Relaxed structures from a DFT study of Ti on Se's site in free-standing monolayer 2H-MoSe2

They can include metastable forms and reference structures, such as a clean host or a free molecule. Learned potentials proposed many of the starting structures, and made any amorphous part.

A slab (Mo36Se71Ti), relaxed in HSE06:
108
Lattice="19.6876 0 0 -9.8438 17.05 0 0 0 19" pbc="T T F"
Se 0.006 1.891 7.718
Se 3.332 1.865 7.848
Se 1.646 4.783 7.848
Se -8.153 16.074 7.849
Se 8.165 16.075 7.849
Se 16.37 1.867 7.851
Se 4.932 4.735 7.946
Se 14.769 4.734 7.949
Se -1.635 4.781 7.851
Se 0.005 7.61 7.931
Se 9.85 13.253 7.946
Se -4.885 16.082 7.931
Se 4.896 16.082 7.931
Se 6.575 1.896 7.957
Se 9.85 1.895 7.977
Se 13.125 1.896 7.958
Se 8.212 4.734 7.977
Se 11.489 4.734 7.978
Se -3.283 7.577 7.958
Se 3.295 7.578 7.956
Se 6.571 7.575 7.976
Se 9.85 7.574 7.984
Se 13.129 7.574 7.978
Se -4.919 10.414 7.977
Se -1.638 10.424 7.966
Se 1.65 10.425 7.965
Se 4.931 10.414 7.976
Se 8.21 10.413 7.976
Se 11.49 10.413 7.977
Se -6.558 13.249 7.957
Se 6.569 13.25 7.957
Se -3.27 13.251 7.966
Se 0.006 13.258 7.971
Se 3.281 13.251 7.965
Se -1.626 16.098 7.966
Se 1.637 16.098 7.966
Mo 0.007 0.047 9.412
Mo -1.587 2.811 9.417
Mo 1.603 2.812 9.411
Mo 3.283 -0.001 9.526
Mo 16.416 -0.001 9.526
Mo 0.006 5.676 9.526
Mo 4.897 2.834 9.576
Mo 8.202 2.839 9.623
Mo 11.498 2.839 9.624
Mo 14.803 2.833 9.578
Mo -3.255 5.655 9.578
Mo 3.267 5.656 9.575
Mo 6.561 5.675 9.619
Mo 9.85 5.679 9.632
Mo 13.14 5.675 9.62
Mo -4.913 8.515 9.624
Mo -1.634 8.519 9.602
Mo 1.646 8.519 9.601
Mo 4.924 8.515 9.622
Mo 8.208 8.522 9.631
Mo 11.491 8.522 9.632
Mo -6.561 11.369 9.623
Mo -3.276 11.363 9.622
Mo 0.006 11.362 9.619
Mo 3.288 11.363 9.621
Mo 6.572 11.369 9.622
Mo 9.85 11.372 9.619
Mo -8.209 14.234 9.576
Mo -4.918 14.206 9.602
Mo -1.636 14.206 9.619
Mo 1.648 14.206 9.619
Mo 4.93 14.206 9.601
Mo 8.22 14.234 9.575
Mo -3.278 17.048 9.602
Mo 0.006 17.047 9.622
Mo 3.289 17.047 9.602
Ti 0.015 1.886 11.229
Se 3.162 1.878 11.176
Se 6.528 1.893 11.249
Se 13.171 1.892 11.25
Se 16.538 1.877 11.177
Se -1.56 4.631 11.177
Se 1.573 4.631 11.174
Se 4.895 4.714 11.24
Se 14.805 4.713 11.242
Se -3.256 7.539 11.25
Se 0.006 7.539 11.223
Se 3.269 7.539 11.248
Se -6.579 13.291 11.249
Se 6.59 13.292 11.248
Se 9.849 13.296 11.24
Se -4.947 16.117 11.223
Se 4.959 16.116 11.224
Se -8.249 16.214 11.176
Se 8.26 16.213 11.174
Se 9.849 1.892 11.272
Se 8.198 4.729 11.275
Se 11.501 4.729 11.276
Se 6.56 7.567 11.275
Se 9.85 7.574 11.282
Se 13.139 7.567 11.276
Se -4.917 10.416 11.272
Se -1.634 10.405 11.265
Se 1.646 10.405 11.265
Se 4.928 10.416 11.271
Se 8.211 10.427 11.275
Se 11.488 10.427 11.275
Se -3.285 13.264 11.265
Se 0.006 13.258 11.268
Se 3.296 13.264 11.265
Se -1.645 16.104 11.265
Se 1.656 16.104 11.265

A slab (Mo36Se71Ti, charge -1, net moment 1 μB), relaxed in HSE06:
108
Lattice="19.6876 0 0 -9.8438 17.05 0 0 0 19" pbc="T T F"
Se 0.01 1.888 7.706
Se 3.339 1.861 7.796
Se 16.368 1.863 7.796
Se -1.634 4.787 7.794
Se 1.649 4.778 7.799
Se -8.149 16.068 7.798
Se 8.176 16.076 7.803
Se 6.583 1.89 7.895
Se 9.853 1.89 7.915
Se 13.124 1.89 7.895
Se 4.931 4.733 7.892
Se 8.211 4.732 7.919
Se 11.489 4.732 7.917
Se 14.769 4.734 7.884
Se -3.279 7.582 7.894
Se 0.011 7.611 7.869
Se 3.296 7.574 7.904
Se 6.571 7.574 7.922
Se 9.85 7.573 7.926
Se 13.131 7.575 7.916
Se -4.914 10.414 7.914
Se -1.632 10.424 7.904
Se 1.655 10.423 7.908
Se 4.933 10.413 7.923
Se 8.21 10.413 7.922
Se 11.492 10.413 7.918
Se -6.548 13.244 7.894
Se -3.263 13.248 7.903
Se 3.286 13.248 7.908
Se 0.012 13.255 7.91
Se 6.573 13.25 7.905
Se 9.851 13.253 7.892
Se -4.881 16.079 7.87
Se -1.62 16.093 7.903
Se 1.642 16.093 7.905
Se 4.902 16.078 7.871
Mo 0.017 0.018 9.37
Mo -1.613 2.83 9.358
Mo 1.634 2.823 9.364
Mo 4.913 2.827 9.516
Mo 14.793 2.831 9.514
Mo -3.259 5.666 9.513
Mo 0.005 5.689 9.473
Mo 3.269 5.656 9.524
Mo -1.63 8.522 9.54
Mo 1.648 8.522 9.545
Mo -8.195 14.221 9.516
Mo -4.908 14.201 9.539
Mo 4.929 14.204 9.546
Mo 8.221 14.231 9.525
Mo -6.548 17.039 9.473
Mo -3.268 17.041 9.54
Mo 3.29 17.042 9.541
Mo 6.564 17.042 9.477
Mo 8.208 2.833 9.562
Mo 11.498 2.834 9.561
Mo 6.563 5.673 9.562
Mo 9.851 5.676 9.572
Mo 13.14 5.675 9.556
Mo -4.909 8.517 9.56
Mo 4.926 8.515 9.569
Mo 8.21 8.52 9.575
Mo 11.494 8.521 9.571
Mo -6.553 11.366 9.561
Mo -3.27 11.362 9.559
Mo 0.01 11.361 9.559
Mo 3.29 11.362 9.566
Mo 6.573 11.368 9.569
Mo 9.852 11.37 9.562
Mo -1.63 14.202 9.557
Mo 1.651 14.202 9.56
Mo 0.01 17.043 9.56
Se 3.183 1.877 11.115
Se 16.529 1.882 11.112
Se -1.569 4.64 11.112
Se 1.57 4.627 11.125
Se -8.236 16.192 11.118
Se 8.265 16.215 11.126
Se 6.538 1.886 11.189
Se 9.854 1.887 11.21
Se 13.17 1.889 11.188
Se 4.897 4.707 11.182
Se 8.202 4.724 11.214
Se 11.504 4.726 11.212
Se 14.806 4.713 11.176
Se -3.255 7.543 11.187
Se 0.006 7.545 11.168
Se 3.269 7.538 11.194
Se 6.562 7.564 11.218
Se 9.853 7.572 11.222
Se 13.144 7.566 11.212
Se -4.911 10.415 11.209
Se -1.631 10.405 11.204
Se 1.647 10.405 11.208
Se 4.929 10.415 11.216
Se 8.214 10.426 11.218
Se 11.494 10.426 11.214
Se -6.567 13.285 11.189
Se -3.277 13.26 11.203
Se 0.009 13.256 11.208
Se 3.297 13.262 11.208
Se 6.591 13.291 11.195
Se 9.857 13.294 11.182
Se -4.936 16.11 11.164
Se -1.638 16.099 11.204
Se 1.659 16.101 11.205
Se 4.955 16.114 11.17
Ti -0.002 1.922 11.294

A slab (Mo36Se71Ti, charge -1, net moment 1 μB), relaxed in HSE06:
108
Lattice="19.6876 0 0 -9.8438 17.05 0 0 0 19" pbc="T T F"
Se 0.001 1.897 7.705
Se 3.323 1.87 7.799
Se 16.369 1.872 7.803
Se -1.643 4.791 7.798
Se 1.641 4.791 7.797
Se -8.157 16.073 7.796
Se 8.158 16.075 7.797
Se 6.568 1.898 7.904
Se 9.844 1.897 7.923
Se 13.121 1.898 7.905
Se 4.924 4.735 7.893
Se 8.204 4.734 7.923
Se 11.483 4.734 7.923
Se 14.762 4.736 7.892
Se -3.289 7.588 7.895
Se 0 7.613 7.872
Se 3.288 7.587 7.896
Se 6.564 7.576 7.92
Se 9.843 7.575 7.927
Se 13.123 7.577 7.919
Se -4.923 10.419 7.915
Se -1.642 10.431 7.904
Se 1.643 10.431 7.904
Se 4.923 10.419 7.916
Se 8.202 10.415 7.918
Se 11.485 10.415 7.917
Se -6.558 13.25 7.895
Se -3.273 13.255 7.904
Se 0.001 13.263 7.911
Se 3.274 13.256 7.906
Se 6.559 13.252 7.897
Se 9.844 13.255 7.885
Se -4.888 16.085 7.869
Se -1.63 16.102 7.908
Se 1.632 16.102 7.909
Se 4.889 16.086 7.871
Mo 0.003 0.023 9.36
Mo -1.618 2.836 9.368
Mo 1.623 2.834 9.365
Mo 4.893 2.834 9.524
Mo 14.795 2.835 9.525
Mo -3.267 5.674 9.517
Mo -0.002 5.689 9.474
Mo 3.265 5.672 9.518
Mo -1.64 8.53 9.54
Mo 1.64 8.529 9.541
Mo -8.207 14.225 9.514
Mo -4.919 14.208 9.541
Mo 4.92 14.209 9.542
Mo 8.209 14.227 9.515
Mo -6.554 17.041 9.474
Mo -3.28 17.047 9.545
Mo 3.282 17.047 9.546
Mo 6.555 17.043 9.477
Mo 9.844 -0.001 9.566
Mo 8.197 2.839 9.569
Mo 11.491 2.839 9.569
Mo 6.554 5.678 9.563
Mo 9.843 5.681 9.576
Mo 13.133 5.678 9.562
Mo -4.918 8.523 9.562
Mo 4.918 8.522 9.563
Mo 8.201 8.524 9.573
Mo 11.486 8.524 9.572
Mo -6.562 11.371 9.561
Mo -3.28 11.368 9.56
Mo 0 11.368 9.558
Mo 3.28 11.368 9.561
Mo 6.563 11.371 9.562
Mo 9.844 11.373 9.557
Mo -1.64 14.209 9.559
Mo 1.641 14.209 9.56
Se 3.154 1.877 11.125
Se 16.535 1.88 11.126
Se 1.577 4.648 11.117
Se -1.581 4.651 11.117
Se -8.251 16.203 11.112
Se 8.254 16.207 11.113
Se 6.523 1.892 11.194
Se 9.844 1.892 11.217
Se 13.166 1.893 11.195
Se 4.885 4.718 11.183
Se 8.191 4.731 11.219
Se 11.496 4.732 11.219
Se 14.801 4.72 11.183
Se -3.263 7.552 11.189
Se -0.001 7.551 11.165
Se 3.262 7.55 11.19
Se 6.552 7.571 11.215
Se 9.844 7.578 11.223
Se 13.135 7.572 11.215
Se -4.92 10.421 11.21
Se -1.639 10.412 11.204
Se 1.639 10.412 11.205
Se 4.921 10.421 11.211
Se 8.204 10.431 11.213
Se 11.484 10.431 11.213
Se -6.579 13.291 11.188
Se -3.288 13.266 11.204
Se 0 13.261 11.209
Se 3.289 13.266 11.205
Se 6.581 13.292 11.189
Se 9.845 13.297 11.178
Se -4.947 16.114 11.169
Se -1.649 16.105 11.208
Se 1.65 16.105 11.209
Se 4.947 16.115 11.171
Ti 0.011 1.874 11.295

A slab (Mo36Se71Ti, charge -2), relaxed in HSE06:
108
Lattice="19.6876 0 0 -9.8438 17.05 0 0 0 19" pbc="T T F"
Se 0.009 1.883 7.637
Se 3.347 1.83 7.71
Se 16.39 1.888 7.75
Se -1.646 4.745 7.746
Se 1.629 4.825 7.67
Se -6.501 13.189 7.726
Se -8.187 16.094 7.719
Se 8.152 16.1 7.714
Se 6.565 1.875 7.816
Se 9.837 1.887 7.84
Se 13.12 1.897 7.824
Se 4.925 4.743 7.779
Se 8.203 4.726 7.827
Se 11.484 4.728 7.837
Se 14.766 4.731 7.821
Se -3.283 7.56 7.821
Se -0.009 7.609 7.782
Se 3.286 7.596 7.789
Se 6.566 7.585 7.809
Se 9.844 7.57 7.825
Se 13.129 7.565 7.829
Se -4.908 10.39 7.821
Se -1.639 10.417 7.814
Se 1.638 10.43 7.807
Se 4.921 10.425 7.808
Se 8.2 10.418 7.796
Se 11.489 10.406 7.806
Se -3.262 13.244 7.809
Se -0.004 13.259 7.825
Se 3.267 13.258 7.81
Se 6.56 13.261 7.788
Se 9.862 13.268 7.762
Se -4.962 16.088 7.843
Se -1.672 16.096 7.838
Se 1.612 16.099 7.827
Se 4.88 16.093 7.785
Mo 1.674 2.86 9.226
Mo -0.009 0.032 9.327
Mo -1.571 2.81 9.342
Mo -8.075 14.202 9.302
Mo 16.384 0.004 9.394
Mo 4.911 2.857 9.418
Mo -0.01 5.687 9.386
Mo 3.26 5.678 9.405
Mo 1.64 8.528 9.441
Mo -6.553 11.358 9.448
Mo 6.567 11.373 9.448
Mo 9.841 11.374 9.425
Mo -4.936 14.137 9.436
Mo 4.916 14.204 9.443
Mo 8.202 14.243 9.41
Mo 3.156 0.02 9.46
Mo 6.528 -0.001 9.478
Mo 8.187 2.834 9.479
Mo 11.485 2.835 9.484
Mo 14.791 2.835 9.451
Mo -3.26 5.653 9.453
Mo 6.551 5.689 9.454
Mo 9.838 5.679 9.479
Mo 13.131 5.675 9.481
Mo -1.637 8.52 9.457
Mo 4.919 8.526 9.453
Mo 8.201 8.534 9.462
Mo 11.485 8.519 9.469
Mo 14.774 8.506 9.477
Mo -3.271 11.355 9.467
Mo 0.001 11.36 9.468
Mo 3.279 11.367 9.459
Mo -1.642 14.195 9.477
Mo 1.636 14.202 9.472
Mo -0.022 17.04 9.484
Mo 3.268 17.044 9.46
Se 1.577 4.656 11.008
Se 9.927 13.353 11.001
Se 8.211 16.171 11.017
Ti 0.373 1.889 11.148
Se 3.19 1.939 11.054
Se 6.51 1.897 11.11
Se 9.832 1.889 11.129
Se 13.155 1.886 11.113
Se 16.518 1.876 11.053
Se -1.561 4.643 11.066
Se 4.887 4.742 11.075
Se 8.181 4.737 11.117
Se 11.484 4.732 11.129
Se 14.792 4.715 11.111
Se -3.26 7.544 11.112
Se 0.007 7.551 11.075
Se 3.268 7.553 11.081
Se 6.555 7.583 11.106
Se 9.837 7.585 11.118
Se 13.126 7.575 11.126
Se -4.923 10.417 11.113
Se -1.638 10.405 11.116
Se 1.645 10.407 11.107
Se 4.929 10.424 11.101
Se 8.216 10.45 11.1
Se 11.473 10.44 11.091
Se -3.298 13.249 11.113
Se 0 13.25 11.124
Se -6.586 13.285 11.104
Se 3.292 13.26 11.109
Se 6.59 13.287 11.081
Se -5.016 16.071 11.078
Se -1.679 16.094 11.127
Se 1.634 16.097 11.121
Se 4.934 16.104 11.079
Se -8.435 16.613 11.363

A slab (Mo36Se71Ti, charge +2), relaxed in rev-vdW-DF2:
108
Lattice="19.8217 0 0 -9.9108 17.1661 0 0 0 19" pbc="T T F"
Se 0.006 1.904 7.677
Se 3.342 1.884 7.824
Se 16.528 1.929 7.845
Se -1.665 4.749 7.845
Se 1.662 4.826 7.787
Se -8.221 16.192 7.826
Se 8.215 16.174 7.787
Se 6.611 1.923 7.923
Se 9.915 1.916 7.937
Se 13.215 1.918 7.915
Se 4.972 4.772 7.9
Se 8.267 4.772 7.935
Se 11.564 4.772 7.935
Se 14.862 4.771 7.916
Se -3.313 7.624 7.915
Se -0.008 7.646 7.895
Se 3.316 7.635 7.912
Se 6.617 7.631 7.93
Se 9.917 7.626 7.94
Se 13.212 7.627 7.936
Se -4.961 10.483 7.937
Se -1.663 10.493 7.923
Se 1.652 10.497 7.915
Se 4.961 10.487 7.928
Se 8.262 10.481 7.93
Se 11.564 10.482 7.936
Se -6.62 13.341 7.924
Se -3.311 13.35 7.93
Se 3.298 13.348 7.914
Se 6.609 13.337 7.912
Se 9.916 13.336 7.901
Se -0.006 13.355 7.927
Se -4.939 16.203 7.902
Se -1.654 16.219 7.93
Se 1.644 16.22 7.922
Se 4.937 16.21 7.895
Mo 19.791 0.039 9.386
Mo 1.605 2.867 9.385
Mo 3.294 0.006 9.533
Mo 16.565 0.016 9.51
Mo -1.535 2.793 9.461
Mo 0.009 5.674 9.511
Mo 6.589 0.011 9.594
Mo 9.909 0.006 9.605
Mo 13.221 0.011 9.584
Mo 4.921 2.874 9.566
Mo 8.256 2.867 9.609
Mo 11.576 2.866 9.608
Mo 14.902 2.852 9.571
Mo -3.278 5.695 9.571
Mo 3.286 5.685 9.554
Mo 6.604 5.722 9.601
Mo 9.914 5.722 9.615
Mo 13.221 5.718 9.606
Mo -1.658 8.572 9.585
Mo 1.653 8.578 9.578
Mo 4.958 8.575 9.601
Mo 8.264 8.58 9.612
Mo 11.565 8.581 9.616
Mo 14.869 8.569 9.609
Mo -3.31 11.443 9.605
Mo -0.003 11.439 9.595
Mo 3.304 11.444 9.595
Mo 6.616 11.446 9.601
Mo 9.909 11.447 9.602
Mo 13.208 11.444 9.61
Mo -4.975 14.316 9.594
Mo -1.659 14.309 9.602
Mo 1.654 14.311 9.595
Mo 4.96 14.306 9.578
Mo 8.282 14.339 9.555
Mo 11.534 14.329 9.567
Se 3.195 1.899 11.236
Se 16.643 1.897 11.193
Se -1.581 4.665 11.193
Se 1.584 4.665 11.193
Se 0.001 7.577 11.221
Se 3.286 7.593 11.247
Se 6.629 13.384 11.248
Se 5.001 16.238 11.22
Se -8.307 16.313 11.236
Se 8.314 16.322 11.193
Ti 0.559 1.588 11.323
Se 6.572 1.923 11.26
Se 9.916 1.911 11.281
Se 13.253 1.909 11.265
Se 4.932 4.767 11.253
Se 8.254 4.77 11.285
Se 11.574 4.766 11.288
Se 14.897 4.75 11.256
Se -3.286 7.595 11.265
Se 6.603 7.627 11.282
Se 9.914 7.628 11.292
Se 13.222 7.62 11.288
Se -4.956 10.484 11.282
Se -1.651 10.477 11.269
Se 1.65 10.479 11.265
Se 4.955 10.491 11.271
Se 8.259 10.494 11.282
Se 11.558 10.494 11.286
Se -6.638 13.375 11.261
Se -3.318 13.358 11.273
Se 0.001 13.351 11.269
Se 3.313 13.359 11.265
Se 9.9 13.373 11.254
Se -4.986 16.23 11.252
Se -1.665 16.222 11.273
Se 1.664 16.219 11.268

A slab (Mo36Se71Ti, charge +1, net moment 1 μB), relaxed in rev-vdW-DF2:
108
Lattice="19.8217 0 0 -9.9108 17.1661 0 0 0 19" pbc="T T F"
Se 0.005 1.905 7.697
Se 3.353 1.881 7.822
Se 1.652 4.834 7.8
Se -8.212 16.184 7.823
Se 8.203 16.18 7.8
Se 6.614 1.919 7.935
Se 13.22 1.918 7.934
Se 16.529 1.923 7.868
Se -1.66 4.751 7.868
Se 4.967 4.77 7.911
Se 8.268 4.77 7.947
Se 14.867 4.768 7.932
Se -3.31 7.62 7.934
Se 3.313 7.637 7.919
Se 6.615 7.63 7.941
Se -0.009 7.652 7.904
Se -1.661 10.495 7.938
Se 1.65 10.498 7.929
Se 4.959 10.489 7.938
Se 8.263 10.484 7.941
Se 11.566 10.482 7.947
Se -6.614 13.34 7.935
Se -3.307 13.348 7.943
Se 3.296 13.349 7.929
Se 6.605 13.34 7.92
Se 9.916 13.341 7.911
Se -0.006 13.356 7.941
Se -4.935 16.201 7.915
Se -1.65 16.218 7.943
Se 1.643 16.219 7.938
Se 4.931 16.209 7.904
Se 9.916 1.915 7.952
Se 11.567 4.77 7.953
Se 9.917 7.626 7.953
Se 13.216 7.625 7.952
Se -4.959 10.483 7.951
Mo -0.012 0.025 9.387
Mo 1.625 2.859 9.386
Mo 3.29 0.008 9.535
Mo 16.543 0.01 9.526
Mo -1.539 2.796 9.491
Mo 0.004 5.696 9.526
Mo 6.595 0.009 9.605
Mo 9.909 0.005 9.619
Mo 13.22 0.007 9.599
Mo 4.921 2.867 9.574
Mo 8.256 2.866 9.621
Mo 11.576 2.863 9.623
Mo 14.904 2.856 9.589
Mo -3.28 5.693 9.589
Mo 3.287 5.695 9.56
Mo 6.603 5.719 9.61
Mo 9.914 5.721 9.627
Mo 13.225 5.716 9.622
Mo -4.95 8.571 9.623
Mo -1.655 8.575 9.599
Mo 1.651 8.578 9.588
Mo 4.955 8.577 9.608
Mo 8.262 8.582 9.62
Mo 11.566 8.581 9.627
Mo -3.309 11.443 9.619
Mo -0.003 11.442 9.609
Mo 3.303 11.444 9.606
Mo 6.612 11.448 9.608
Mo 9.911 11.45 9.61
Mo 13.209 11.445 9.621
Mo -4.969 14.312 9.605
Mo -1.659 14.31 9.616
Mo 1.652 14.309 9.609
Mo 4.959 14.309 9.588
Mo 8.274 14.334 9.561
Mo 11.54 14.333 9.574
Se 3.19 1.901 11.234
Se 16.64 1.891 11.214
Se -1.577 4.67 11.214
Se 1.586 4.667 11.187
Se 0.003 7.588 11.238
Se 4.993 16.231 11.238
Se -8.31 16.315 11.234
Se 8.314 16.32 11.188
Ti 0.495 1.624 11.303
Se 6.57 1.92 11.27
Se 9.915 1.911 11.294
Se 13.255 1.907 11.278
Se 14.899 4.75 11.275
Se 4.926 4.764 11.257
Se 8.251 4.77 11.295
Se 11.574 4.765 11.299
Se -3.283 7.595 11.277
Se 3.287 7.595 11.256
Se 6.601 7.626 11.287
Se 9.911 7.629 11.3
Se 13.223 7.622 11.299
Se -4.956 10.486 11.293
Se -1.65 10.479 11.282
Se 1.652 10.478 11.274
Se 4.955 10.491 11.279
Se 8.259 10.498 11.287
Se 11.558 10.497 11.294
Se -6.637 13.377 11.27
Se -3.317 13.358 11.286
Se 0 13.352 11.282
Se 3.314 13.358 11.274
Se 6.629 13.384 11.256
Se 9.9 13.379 11.257
Se -4.99 16.233 11.254
Se -1.664 16.221 11.286
Se 1.663 16.217 11.282

A slab (Mo36Se71Ti), relaxed in rev-vdW-DF2:
108
Lattice="19.8217 0 0 -9.9108 17.1661 0 0 0 19" pbc="T T F"
Se 0.002 1.908 7.692
Se 3.345 1.882 7.837
Se 16.477 1.883 7.831
Se -1.65 4.817 7.833
Se 1.651 4.816 7.836
Se -8.216 16.19 7.835
Se 8.218 16.189 7.832
Se 6.613 1.912 7.941
Se 13.208 1.912 7.938
Se 4.957 4.769 7.931
Se 14.865 4.77 7.928
Se -3.31 7.633 7.939
Se 3.311 7.633 7.941
Se 0.001 7.664 7.915
Se -1.655 10.498 7.948
Se 1.655 10.498 7.948
Se -6.607 13.344 7.94
Se -3.299 13.345 7.949
Se 3.298 13.344 7.947
Se 6.608 13.343 7.938
Se 9.912 13.35 7.929
Se -4.926 16.196 7.916
Se -1.644 16.212 7.949
Se 1.642 16.211 7.947
Se 4.925 16.195 7.911
Se 9.91 1.911 7.96
Se 8.26 4.769 7.96
Se 11.561 4.77 7.958
Se 6.609 7.63 7.96
Se 9.911 7.629 7.965
Se 13.213 7.63 7.958
Se -4.958 10.489 7.96
Se 4.959 10.488 7.959
Se 8.26 10.489 7.959
Se 11.563 10.489 7.959
Se -0.001 13.351 7.953
Mo 0 0.06 9.421
Mo -1.599 2.831 9.42
Mo 1.6 2.831 9.425
Mo 3.298 0.003 9.534
Mo 16.523 0.003 9.529
Mo 0 5.716 9.533
Mo 6.605 0.001 9.609
Mo 9.911 0.001 9.627
Mo 13.217 0.001 9.605
Mo 4.923 2.853 9.583
Mo 8.252 2.861 9.629
Mo 11.571 2.861 9.627
Mo 14.9 2.853 9.578
Mo -3.28 5.697 9.58
Mo 3.281 5.698 9.583
Mo 6.599 5.717 9.625
Mo 9.911 5.721 9.636
Mo 13.224 5.717 9.622
Mo -4.951 8.576 9.628
Mo -1.651 8.58 9.607
Mo 1.652 8.58 9.608
Mo 4.952 8.577 9.629
Mo 8.258 8.584 9.636
Mo 11.564 8.584 9.635
Mo -3.304 11.444 9.627
Mo 0 11.442 9.624
Mo 3.304 11.444 9.626
Mo -6.611 11.451 9.628
Mo 6.611 11.451 9.628
Mo 9.911 11.455 9.623
Mo -8.269 14.338 9.581
Mo -4.958 14.307 9.608
Mo -1.654 14.306 9.624
Mo 1.653 14.306 9.623
Mo 4.957 14.306 9.605
Mo 8.269 14.337 9.579
Ti -0.004 1.906 11.239
Se 3.179 1.896 11.209
Se 16.647 1.895 11.204
Se -1.577 4.662 11.206
Se 1.579 4.666 11.208
Se 4.988 16.231 11.249
Se -8.313 16.329 11.208
Se 8.312 16.329 11.204
Se 6.567 1.909 11.279
Se 9.912 1.908 11.299
Se 13.257 1.909 11.275
Se 4.921 4.749 11.269
Se 14.901 4.747 11.265
Se 8.249 4.765 11.303
Se 11.575 4.765 11.301
Se -3.284 7.592 11.276
Se 0 7.592 11.252
Se 3.285 7.594 11.278
Se 6.599 7.622 11.303
Se 9.912 7.63 11.308
Se 13.223 7.621 11.301
Se -4.956 10.49 11.299
Se -1.651 10.479 11.293
Se 1.651 10.48 11.293
Se 4.956 10.491 11.299
Se 8.262 10.502 11.302
Se 11.56 10.502 11.302
Se -6.63 13.386 11.278
Se -3.313 13.357 11.294
Se 0.001 13.351 11.295
Se 3.313 13.358 11.292
Se 6.629 13.387 11.275
Se 9.91 13.392 11.266
Se -4.987 16.231 11.253
Se -1.661 16.217 11.294
Se 1.663 16.217 11.292

A slab (Mo36Se71Ti, charge -1, net moment 1 μB), relaxed in rev-vdW-DF2:
108
Lattice="19.8217 0 0 -9.9108 17.1661 0 0 0 19" pbc="T T F"
Se 0.019 1.897 7.703
Se 3.366 1.879 7.798
Se 1.64 4.85 7.787
Se -8.203 16.173 7.798
Se 8.182 16.183 7.787
Se 6.62 1.914 7.929
Se 13.219 1.915 7.938
Se 16.516 1.904 7.868
Se -1.651 4.772 7.867
Se 4.957 4.768 7.907
Se 8.265 4.768 7.945
Se 14.868 4.767 7.931
Se -3.308 7.622 7.938
Se 3.302 7.648 7.912
Se 6.605 7.631 7.94
Se -0.013 7.675 7.888
Se -1.663 10.501 7.937
Se 1.641 10.506 7.926
Se 4.948 10.495 7.934
Se 8.256 10.491 7.94
Se 11.566 10.485 7.945
Se -6.606 13.338 7.928
Se -3.307 13.348 7.943
Se 6.59 13.344 7.912
Se -0.012 13.358 7.942
Se 3.284 13.352 7.926
Se 9.912 13.351 7.907
Se -4.936 16.201 7.911
Se -1.65 16.217 7.943
Se 1.636 16.217 7.937
Se 4.908 16.2 7.886
Se 9.915 1.914 7.953
Se 11.567 4.768 7.957
Se 9.914 7.628 7.956
Se 13.217 7.625 7.957
Se -4.959 10.484 7.953
Mo 1.657 2.863 9.367
Mo -9.91 17.162 9.367
Mo 3.282 0.013 9.521
Mo -1.546 2.8 9.482
Mo -0.003 5.744 9.522
Mo 3.272 5.714 9.546
Mo 8.251 14.337 9.546
Mo 6.585 17.157 9.522
Mo 6.6 0.007 9.601
Mo 9.907 0.004 9.62
Mo 4.925 2.851 9.564
Mo 8.253 2.864 9.619
Mo 11.573 2.859 9.624
Mo 14.903 2.856 9.585
Mo -3.282 5.694 9.584
Mo 6.598 5.717 9.602
Mo 9.911 5.72 9.627
Mo 13.226 5.715 9.624
Mo -4.949 8.575 9.624
Mo -1.652 8.586 9.598
Mo 1.641 8.59 9.583
Mo 4.943 8.584 9.603
Mo 8.254 8.586 9.617
Mo 11.564 8.584 9.627
Mo -3.309 11.445 9.62
Mo -0.008 11.449 9.61
Mo 3.294 11.45 9.604
Mo 13.209 11.448 9.619
Mo 6.6 11.454 9.603
Mo 9.911 11.455 9.602
Mo -8.266 14.336 9.563
Mo -4.966 14.308 9.601
Mo -1.661 14.311 9.616
Mo 1.644 14.309 9.61
Mo 4.944 14.311 9.583
Mo 3.301 17.164 9.597
Ti 0.337 1.711 11.235
Se 3.169 1.912 11.208
Se 16.652 1.88 11.206
Se -1.563 4.666 11.206
Se 1.577 4.671 11.17
Se 4.909 4.76 11.237
Se 0.001 7.608 11.246
Se 9.895 13.397 11.237
Se -5.001 16.239 11.24
Se 4.973 16.222 11.246
Se -8.331 16.328 11.207
Se 8.306 16.328 11.169
Se 6.565 1.916 11.267
Se 9.91 1.911 11.293
Se 13.258 1.904 11.272
Se 14.906 4.745 11.275
Se 8.243 4.769 11.29
Se 11.572 4.764 11.297
Se -3.279 7.594 11.272
Se 3.276 7.6 11.251
Se 6.589 7.625 11.277
Se 9.904 7.633 11.294
Se 13.222 7.624 11.297
Se -4.959 10.49 11.293
Se -1.653 10.484 11.283
Se 1.646 10.484 11.273
Se 4.947 10.495 11.275
Se 8.254 10.509 11.277
Se 11.554 10.504 11.29
Se -6.636 13.384 11.267
Se -3.32 13.361 11.285
Se -0.006 13.355 11.284
Se 3.307 13.36 11.273
Se 6.619 13.39 11.251
Se -1.668 16.222 11.285
Se 1.657 16.216 11.283
